Relaxed surfaces of Bi2FeGaO6 (Pc)

Miller indices refer to the conventional cell with roughly a = 7.8 Å, b = 5.5 Å, c = 5.6 Å, beta = 89.2°. A slab's termination, or an adsorbate's site, needn't be the most stable one. Unless it was free, the lattice is the bulk crystal's, which may come from another functional.

A (100) slab (8 Bi, 4 Fe, 4 Ga and 24 O atoms), relaxed in r2SCAN+U with the first 20 atoms held:
40
Lattice="5.5706 0 0 0 5.6304 0 0 0 28.3456" pbc="T T F"
O 1.041 2.362 11.078
O 4.53 5.177 11.078
Bi 1.367 0.154 11.42
Bi 4.204 2.969 11.42
O 2.855 1.236 12.759
O 2.715 4.051 12.759
O 0.211 0.947 13.23
Fe 1.41 2.671 13.187
O 5.36 3.763 13.23
Fe 4.161 5.487 13.187
O 1.739 2.425 15.116
O 3.832 5.24 15.116
Bi 1.362 0.191 15.368
Bi 4.208 3.006 15.368
O 5.447 1.284 16.671
O 0.124 4.099 16.671
Ga 1.417 2.721 17.099
Ga 4.154 5.536 17.099
O 2.504 0.914 17.191
O 3.067 3.729 17.191
O 1.922 2.302 7.331
O 3.648 5.117 7.331
Bi 1.487 0.12 7.475
Bi 4.083 2.935 7.475
O 5.353 1.317 8.766
O 0.218 4.132 8.766
Ga 1.364 2.636 9.193
Ga 4.207 5.451 9.193
O 2.417 0.651 9.354
O 3.154 3.466 9.354
O 1.091 2.501 18.967
O 4.479 5.316 18.967
Bi 1.439 0.244 19.346
Bi 4.131 3.059 19.346
O 2.865 1.347 20.69
O 2.705 4.163 20.69
Fe 1.3 2.807 20.896
Fe 4.271 5.622 20.896
O 0.193 1.149 21.05
O 5.378 3.965 21.05

A (010) slab (16 Bi, 8 Fe, 8 Ga and 48 O atoms), relaxed in r2SCAN+U:
80
Lattice="5.6304 0 0 0.2597 15.7715 0 0 0 25.3532" pbc="T T F"
O 1.406 9.544 7.127
O 1.414 13.736 7.14
O 4.442 13.776 7.445
O 4.783 5.348 7.57
O 2.353 7.002 7.826
Bi 0.263 15.396 7.872
Bi 0.475 7.822 8.004
O 2.224 0.122 8.126
Bi 0.203 12.186 8.16
O 2.42 3.681 8.308
Ga 3.133 5.478 8.383
Ga 2.87 13.955 8.356
Fe 2.537 9.947 8.51
Bi 0.154 3.893 8.712
O 2.418 11.846 8.748
Fe 2.574 1.806 8.885
O 4.001 9.232 9.492
O 0.608 14.039 9.52
O 0.943 5.517 9.778
O 1.2 9.19 9.751
O 4.035 1.419 9.927
O 1.257 1.773 10.234
O 3.664 5.73 10.208
O 3.471 13.922 10.182
O 5.125 11.73 10.517
Fe 5.359 9.816 10.913
Bi 2.937 7.914 11.047
O 5.022 3.726 11.067
Bi 2.833 12.005 11.118
Ga 5.4 5.703 11.222
Ga 5.312 13.789 11.157
Fe 5.352 1.808 11.383
Bi 2.8 4.037 11.472
O 5.159 7.569 11.49
Bi 2.718 0.208 11.57
O 5.195 15.592 11.841
O 3.693 9.738 12.162
O 1.122 13.205 12.327
O 1.066 5.301 12.641
O 0.81 9.901 12.592
O 4.011 13.189 12.623
O 3.496 2.016 12.673
O 3.807 5.319 12.937
O 0.748 1.854 13.102
O 2.247 7.705 13.422
Bi 5.661 8.093 13.694
Bi 5.744 11.923 13.792
O 2.472 15.455 13.774
Fe 2.665 9.694 13.88
Ga 2.714 13.589 14.042
Bi 5.517 4.119 14.147
Ga 2.365 5.903 14.107
Bi 5.622 0.028 14.217
O 2.336 11.612 14.195
Fe 2.413 1.931 14.351
O 2.179 3.845 14.747
O 4.2 9.66 15.03
O 0.525 6.036 15.081
O 0.979 13.615 15.056
O 1.349 9.305 15.337
O 3.883 1.304 15.514
O 3.887 13.402 15.485
O 3.292 6.153 15.744
O 1.055 1.347 15.772
Fe 5.518 9.691 16.379
O 5.102 3.961 16.517
Bi 3.098 11.779 16.551
Fe 5.221 2.062 16.754
Ga 5.554 6.069 16.908
Ga 0.448 13.363 16.881
O 5.364 11.567 16.956
Bi 2.886 4.301 17.103
O 5.168 8.008 17.138
Bi 3.42 15.708 17.261
Bi 2.947 7.51 17.391
O 5.297 14.887 17.437
O 2.097 13.234 17.693
O 1.496 5.891 17.819
O 4.091 1.657 18.138
O 4.098 5.85 18.124

A (100) slab (8 Bi, 4 Fe, 4 Ga and 24 O atoms), relaxed in r2SCAN+U with the first 20 atoms held:
40
Lattice="5.5706 0 0 0 5.6304 0 0 0 28.4594" pbc="T T F"
O 1.739 2.425 11.268
O 3.832 5.24 11.268
Bi 1.362 0.191 11.521
Bi 4.208 3.006 11.521
O 5.447 1.284 12.824
O 0.124 4.099 12.824
O 2.504 0.914 13.344
Ga 1.417 2.721 13.251
O 3.067 3.729 13.344
Ga 4.154 5.536 13.251
O 1.041 2.492 15.116
O 4.53 5.307 15.116
Bi 1.367 0.284 15.458
Bi 4.204 3.099 15.458
O 2.855 1.365 16.797
O 2.715 4.181 16.797
Fe 1.41 2.801 17.225
Fe 4.161 5.616 17.225
O 0.211 1.077 17.268
O 5.36 3.892 17.268
O 0.845 2.406 7.356
O 4.726 5.221 7.356
Bi 1.265 0.23 7.548
Bi 4.305 3.045 7.548
O 3.017 1.456 8.884
O 2.554 4.271 8.884
Fe 1.448 2.725 9.307
Fe 4.122 5.541 9.307
O 0.36 0.81 9.421
O 5.211 3.625 9.421
O 1.448 2.592 19.183
O 4.122 5.407 19.183
Bi 1.032 0.389 19.536
Bi 4.539 3.204 19.537
Ga 3.821 0.201 21.047
O 5.264 1.337 20.956
Ga 1.75 3.016 21.047
O 0.307 4.153 20.955
O 2.346 1.268 21.298
O 3.225 4.083 21.298

A (011) slab (12 Bi, 6 Fe, 6 Ga and 36 O atoms), relaxed in r2SCAN+U with the first 20 atoms held:
60
Lattice="7.8868 0 0 -0.0927 7.9199 0 0 0 24.5356" pbc="T T F"
O 1.402 3.057 11.239
O 5.829 3.585 11.211
O 5.269 6.99 11.19
O 1.822 7.425 11.231
Bi 0.092 0.861 11.516
Bi 4.041 0.878 11.492
Bi 3.994 4.88 11.536
Bi 0.046 4.857 11.552
O 5.875 1.188 12.791
O 3.778 3.025 12.842
O 7.58 6.978 12.84
O 1.869 5.127 12.911
O 1.449 1.155 13.319
Fe 1.854 3.058 13.272
Ga 5.766 3.064 13.256
O 7.627 3.513 13.341
O 5.315 5.164 13.346
Fe 1.807 7.042 13.296
Ga 5.719 7.058 13.291
O 3.732 7.471 13.334
O 5.173 2.946 7.391
O 1.992 3.678 7.358
O 1.145 6.876 7.373
O 5.853 7.673 7.418
Bi 3.914 4.764 7.527
Bi 0.118 4.909 7.528
Bi 0.007 0.818 7.573
Bi 4.109 0.988 7.578
O 6.02 5.148 8.845
O 2.074 1.177 8.906
O 7.633 2.822 8.871
O 3.706 6.815 8.869
Fe 1.787 3.073 9.307
Ga 5.778 3.146 9.302
Fe 1.811 7.049 9.291
Ga 5.698 6.991 9.283
O 3.708 3.758 9.427
O 1.166 5.147 9.407
O 7.541 7.667 9.444
O 5.142 1.276 9.455
O 5.388 3.013 15.144
O 5.79 7.522 15.126
O 1.861 3.293 15.233
O 1.524 7.061 15.215
Bi 3.975 0.768 15.483
Bi 4.112 4.877 15.471
Bi 0.245 0.96 15.582
Bi 0.021 4.727 15.569
O 5.884 5.222 16.736
O 3.739 6.911 16.838
O 7.575 3.003 16.918
O 1.962 1.174 17.015
Ga 5.723 2.828 17.04
Ga 5.867 7.1 17.005
Fe 1.779 6.892 17.13
Fe 2.087 3.107 17.151
O 7.718 7.359 17.234
O 5.42 1.014 17.272
O 3.947 3.435 17.312
O 1.538 5.003 17.268

A (20-1) slab (16 Bi, 8 Fe, 8 Ga and 48 O atoms), relaxed in r2SCAN+U with the first 34 atoms held:
80
Lattice="5.5706 0 0 0 13.8539 0 0 0 26.7282" pbc="T T F"
Fe 4.161 3.815 10.9
Bi 4.204 6.891 10.92
Ga 4.154 10.772 10.917
Bi 4.208 13.838 10.899
O 2.504 9.891 11.415
O 0.211 2.893 11.486
O 2.855 2.925 12.037
O 5.447 9.882 12.053
O 3.832 12.145 12.379
Fe 1.41 1.501 12.503
Bi 1.367 4.576 12.522
O 4.53 5.27 12.458
Ga 1.417 8.458 12.52
Bi 1.362 11.523 12.502
O 3.067 7.576 13.017
O 5.36 0.579 13.088
O 2.715 0.61 13.64
O 0.124 7.568 13.655
O 1.739 9.83 13.981
Bi 4.204 2.261 14.125
O 1.041 2.956 14.061
Ga 4.154 6.143 14.122
Bi 4.208 9.208 14.104
Fe 4.161 13.04 14.105
O 2.504 5.262 14.619
O 0.211 12.118 14.691
O 2.855 12.149 15.242
O 5.447 5.253 15.258
O 3.832 7.515 15.584
O 4.53 0.641 15.663
Ga 1.417 3.828 15.725
Bi 1.362 6.894 15.707
Fe 1.41 10.725 15.708
Bi 1.367 13.801 15.727
O 4.056 2.582 6.568
O 4.398 9.612 6.576
Bi 3.907 4.413 7.584
Bi 4.502 11.431 7.606
O 1.849 4.655 7.825
Ga 3.927 1.373 7.88
Fe 4.335 8.351 7.879
O 0.983 11.634 7.88
O 2.333 0.54 8.212
O 0.317 7.449 8.304
O 5.31 0.53 8.749
O 2.917 7.449 8.738
Fe 1.393 5.943 9.129
O 3.753 2.88 9.195
O 4.515 9.872 9.232
Ga 1.461 12.878 9.174
Bi 1.235 2.155 9.297
Bi 1.478 9.07 9.332
O 3.141 12.202 9.814
O 5.296 5.195 9.853
O 2.685 5.273 10.502
O 0.158 12.233 10.511
O 1.675 0.65 10.757
O 1.08 7.618 10.858
O 3.162 3.019 16.078
O 5.198 9.841 16.184
O 0.414 2.921 17.115
O 1.961 5.212 17.086
O 0.818 12.125 17.126
O 2.438 9.835 17.186
Bi 4.179 4.443 17.308
Bi 4.226 11.379 17.346
Ga 4.156 1.174 17.541
Fe 4.233 8.209 17.503
O 2.561 0.238 17.823
O 0.209 7.205 17.905
O 3.579 2.714 18.6
O 2.966 7.376 18.597
O 5.449 0.439 18.659
Fe 1.561 6.177 18.712
O 4.893 9.807 18.735
Ga 1.256 13.082 18.695
Bi 1.431 2.651 19.085
Bi 1.426 9.676 19.16
O 1.232 4.642 19.676
O 1.714 11.684 19.723
